Relaxed structures from a DFT study of interstitial F in amorphous InGaZnO4 (cooled at 270 K/ps)

They can include metastable forms and reference structures, such as a clean host or a free molecule. Learned potentials proposed many of the starting structures, and made any amorphous part.

A periodic cell (FGa24In24O96Zn24, charge -1), relaxed in r2SCAN:
169
Lattice="12.9061 0 0 0 12.9061 0 0 0 12.9061" pbc="T T T"
Zn 2.819 3.128 0.015
O 2.404 6.807 0.081
F 4.504 4.448 0.298
Zn 5.758 2.865 0.391
Zn 6.533 7.456 0.429
O 4.2 1.733 0.493
O 6.271 12.233 0.555
O 10.233 4.305 0.823
Ga 10.629 10.525 0.776
O 11.324 12.191 0.921
O 7.531 2.774 1.125
In 0.966 5.795 1.209
Zn 10.527 2.41 1.343
O 8.87 10.574 1.33
In 8.123 4.763 1.433
O 12.012 6.574 1.475
O 11.511 9.154 1.523
Zn 0.85 2.113 1.564
O 4.982 7.269 1.596
In 3.15 8.306 1.552
O 1.509 10.033 1.635
O 1.899 3.976 1.677
O 4.012 12.214 2.015
O 9.599 0.982 2.309
O 8.197 7.544 2.299
Ga 4.185 1.267 2.377
Zn 7.749 1.321 2.502
O 12.109 1.867 2.503
Zn 10.935 5.376 2.453
Ga 8.261 9.36 2.549
Zn 5.937 11.849 2.489
In 1.99 11.963 2.511
O 2.25 1.212 2.623
Ga 11.233 0.112 2.677
O 1.57 7.365 2.768
In 0.116 8.899 2.912
O 6.545 10.06 2.901
O 5.921 0.803 3.104
O 4.345 3.042 3.058
O 12.809 11.908 3.093
O 6.602 5.19 3.154
Ga 5.145 6.395 3.183
Ga 2.864 4.123 3.323
O 9.187 4.953 3.284
O 3.77 8.791 3.655
O 12.237 4.883 3.821
O 3.59 5.746 3.903
Ga 7.864 6.561 3.859
Zn 5.938 3.522 4.017
O 11.707 7.679 4.035
O 9.424 9.818 3.973
O 7.67 2.497 4.148
Ga 5.509 9.156 4.144
O 6.195 7.446 4.358
O 1.776 3.385 4.565
O 2.232 12.295 4.624
O 10.696 12.468 4.633
Zn 2.047 1.466 4.668
Ga 9.044 3.625 4.653
In 12.568 3.095 4.813
In 2.519 7.629 4.902
Ga 10.271 8.435 4.867
O 7.682 12.347 4.899
Ga 12.409 6.266 4.989
O 0.904 9.246 4.998
O 10.543 2.727 5.131
O 9.1 7.068 5.104
Ga 9.239 11.365 5.062
In 0.034 12.174 5.117
Ga 6.883 1.223 5.422
O 0.224 1.245 5.662
O 5.447 10.15 5.671
O 5.713 2.866 5.874
O 1.148 6.314 5.855
Zn 10.153 1.073 5.973
O 8.418 4.65 6.041
In 3.689 12.405 6.101
O 5.636 0.068 6.239
O 11.058 9.238 6.343
Ga 6.729 11.355 6.368
O 11.372 6.219 6.506
O 2.832 1.415 6.583
Ga -0.001 9.577 6.579
O 8.455 10.518 6.556
O 8.214 1.609 6.693
Ga 9.551 5.943 6.72
O 0.195 3.718 6.916
Zn 4.144 2.796 6.965
O 3.307 7.807 7.002
O 12.829 11.379 6.986
Zn 6.822 4.02 7.051
O 5.882 5.695 7.144
O 2.984 10.911 7.219
Ga 1.334 5.11 7.286
O 10.056 12.716 7.476
In 4.542 9.512 7.58
O 8.879 7.372 7.684
In 1.062 1.77 7.766
O 3.037 4.615 7.817
Zn 7.077 6.936 7.895
In 9.622 9.356 7.92
Zn 12.074 7.074 8.105
O 5.949 10.986 8.085
Ga 8.657 0.727 8.25
O 0.425 8.77 8.209
O 11.982 1.719 8.437
O 10.042 4.879 8.412
In 4.341 6.296 8.359
Zn 11.848 3.926 8.47
In 11.851 12.509 8.597
O 5.636 8.071 8.688
Zn 2.215 8.286 8.686
O 0.346 5.696 8.815
O 4.322 2.476 8.874
O 7.183 3.57 8.936
Zn 2.287 11.31 8.96
O 7.191 0.219 9.234
O 1.179 12.8 9.197
Ga 8.998 3.653 9.296
O 10.92 8.047 9.259
O 10.955 10.711 9.282
O 9.364 1.879 9.49
O 1.557 2.857 9.49
O 3.258 9.752 9.532
Ga 3.207 3.739 9.623
O 8.442 9.627 9.638
Ga 6.007 11.753 9.724
In 5.986 1.832 9.801
Zn 9.612 6.711 9.835
O 7.672 6.55 9.904
O 2.777 6.867 9.89
O 4.838 5.016 10.124
In 12.37 9.383 10.2
Zn 11.086 1.842 10.389
O 11.631 3.688 10.49
In 6.89 8.436 10.477
O 4.885 0.057 10.635
Ga 9.664 10.519 10.641
O 11.759 0.078 10.827
In 1.007 6.177 10.835
In 6.87 4.892 10.871
O 5.965 10.406 10.975
O 8.977 4.163 11.105
Zn 4.207 9.235 11.111
Zn 0.58 3.337 11.164
O 0.762 10.734 11.203
In 0.877 0.11 11.324
O 2.564 4.35 11.335
O 6.562 2.789 11.523
O 0.149 7.936 11.501
O 10.369 6.425 11.621
O 5.228 7.64 11.625
O 8.906 11.862 11.585
In 3.932 6.053 11.776
Ga 10.794 4.664 11.909
O 10.749 9.71 11.937
Zn 8.409 2.496 12.138
Zn 10.369 0.017 12.311
O 12.896 4.991 12.274
O 10.18 1.895 12.366
O 1.099 1.961 12.483
O 7.656 8.746 12.453
In 7.406 10.781 12.649
Ga 1.789 10.43 12.684
O 2.26 12.266 12.748
In 4.373 12.577 12.673
In 11.383 7.747 12.799
O 3.44 9.663 12.809
O 7.023 5.606 12.868

A periodic cell (FGa24In24O96Zn24, charge -1), relaxed in HSE06:
169
Lattice="12.9061 0 0 0 12.9061 0 0 0 12.9061" pbc="T T T"
Zn 2.82 3.129 0.012
O 2.426 6.801 0.084
F 4.512 4.476 0.299
Zn 5.755 2.901 0.375
Zn 6.526 7.436 0.419
O 4.211 1.745 0.5
O 6.244 12.186 0.544
O 10.225 4.283 0.805
Ga 10.622 10.476 0.776
O 11.301 12.143 0.924
O 7.526 2.779 1.115
In 0.986 5.796 1.178
Zn 10.512 2.374 1.309
O 8.866 10.527 1.323
In 8.124 4.751 1.431
O 12.024 6.525 1.459
O 11.557 9.131 1.504
Zn 0.853 2.098 1.556
O 4.993 7.281 1.618
In 3.162 8.289 1.557
O 1.897 3.98 1.674
O 1.514 10.085 1.661
O 3.984 12.225 2.012
O 9.584 0.953 2.296
O 8.191 7.544 2.306
Ga 4.18 1.264 2.375
O 12.089 1.83 2.419
Zn 10.948 5.331 2.446
Zn 7.742 1.324 2.498
Zn 5.899 11.833 2.476
Ga 11.228 0.103 2.649
O 2.245 1.205 2.632
Ga 8.242 9.353 2.564
In 1.994 11.962 2.58
O 1.576 7.384 2.744
In 0.141 8.913 2.915
O 6.537 10.056 2.927
O 5.915 0.795 3.08
O 4.323 3.029 3.082
O 12.803 11.927 3.12
O 6.601 5.179 3.157
Ga 5.148 6.384 3.188
Ga 2.851 4.122 3.321
O 9.179 4.932 3.265
O 3.776 8.772 3.674
O 12.206 4.886 3.864
O 3.584 5.744 3.889
Ga 7.867 6.553 3.851
Zn 5.93 3.506 4.018
O 11.726 7.707 4.033
O 9.41 9.808 3.983
O 7.664 2.486 4.156
Ga 5.515 9.131 4.162
O 6.202 7.425 4.361
O 1.749 3.397 4.555
Ga 9.04 3.62 4.647
O 10.676 12.461 4.637
Zn 2.019 1.485 4.672
O 2.211 12.318 4.664
In 12.558 3.142 4.901
In 2.522 7.638 4.915
Ga 10.276 8.431 4.865
O 7.679 12.338 4.923
Ga 12.412 6.294 4.988
O 0.914 9.228 5.009
O 10.538 2.718 5.112
O 9.123 7.049 5.079
Ga 9.23 11.353 5.068
In 12.892 12.219 5.13
Ga 6.875 1.216 5.43
O 0.212 1.272 5.675
O 5.486 10.093 5.702
O 5.714 2.862 5.886
O 1.155 6.316 5.851
Zn 10.12 1.064 5.952
O 8.441 4.644 6.044
In 3.66 12.445 6.134
O 5.612 0.049 6.197
O 11.061 9.232 6.344
Ga 6.725 11.346 6.365
O 11.379 6.238 6.503
O 2.814 1.441 6.602
Ga -0.001 9.589 6.577
O 8.466 10.524 6.572
O 8.21 1.593 6.688
Ga 9.563 5.947 6.714
O 0.201 3.732 6.946
Zn 4.137 2.815 6.971
Zn 6.825 4.039 7.041
O 3.316 7.82 7.01
O 12.816 11.389 6.974
O 5.885 5.709 7.151
O 3.015 10.929 7.234
Ga 1.337 5.128 7.295
O 10.066 12.733 7.492
In 4.554 9.525 7.593
O 8.879 7.378 7.657
In 1.062 1.775 7.792
O 3.041 4.638 7.817
Zn 7.078 6.957 7.898
In 9.623 9.35 7.917
Zn 12.074 7.098 8.1
O 5.948 11.012 8.086
O 0.426 8.792 8.213
Ga 8.664 0.735 8.25
O 10.053 4.886 8.413
In 4.348 6.31 8.353
O 12.003 1.71 8.457
Zn 11.857 3.937 8.506
In 11.848 12.51 8.606
O 5.633 8.081 8.692
Zn 2.221 8.296 8.683
O 0.342 5.712 8.811
O 4.335 2.497 8.879
O 7.187 3.584 8.93
Zn 2.301 11.312 8.967
O 7.199 0.241 9.236
O 1.183 12.795 9.203
Ga 8.995 3.67 9.285
O 10.916 8.059 9.258
O 10.96 10.712 9.296
O 9.37 1.904 9.463
O 1.562 2.888 9.476
O 3.259 9.751 9.541
Ga 3.216 3.754 9.616
O 8.449 9.6 9.634
Ga 6.023 11.77 9.726
In 5.995 1.847 9.792
O 7.676 6.562 9.906
Zn 9.614 6.728 9.851
O 2.767 6.856 9.88
O 4.85 5.043 10.112
In 12.367 9.389 10.211
Zn 11.066 1.836 10.4
O 11.634 3.676 10.518
In 6.881 8.44 10.475
O 4.915 0.081 10.632
Ga 9.665 10.481 10.642
O 11.769 0.079 10.828
In 1.003 6.183 10.811
In 6.871 4.907 10.86
O 5.971 10.413 10.96
O 8.973 4.169 11.093
Zn 4.212 9.249 11.13
Zn 0.598 3.337 11.17
O 0.733 10.726 11.247
In 0.878 0.097 11.315
O 2.597 4.339 11.328
O 6.551 2.812 11.505
O 0.145 7.925 11.478
O 10.388 6.42 11.626
O 5.224 7.634 11.616
O 8.908 11.819 11.587
In 3.921 6.061 11.748
Ga 10.775 4.657 11.902
O 10.74 9.67 11.939
Zn 8.393 2.507 12.127
O 0.03 5.004 12.248
O 10.142 1.857 12.343
Zn 10.374 12.889 12.306
O 7.628 8.745 12.44
O 1.113 1.945 12.468
In 7.407 10.767 12.645
Ga 1.798 10.451 12.707
O 2.316 12.264 12.655
In 4.387 12.618 12.656
In 11.419 7.721 12.8
O 3.41 9.62 12.824
O 7.042 5.592 12.862
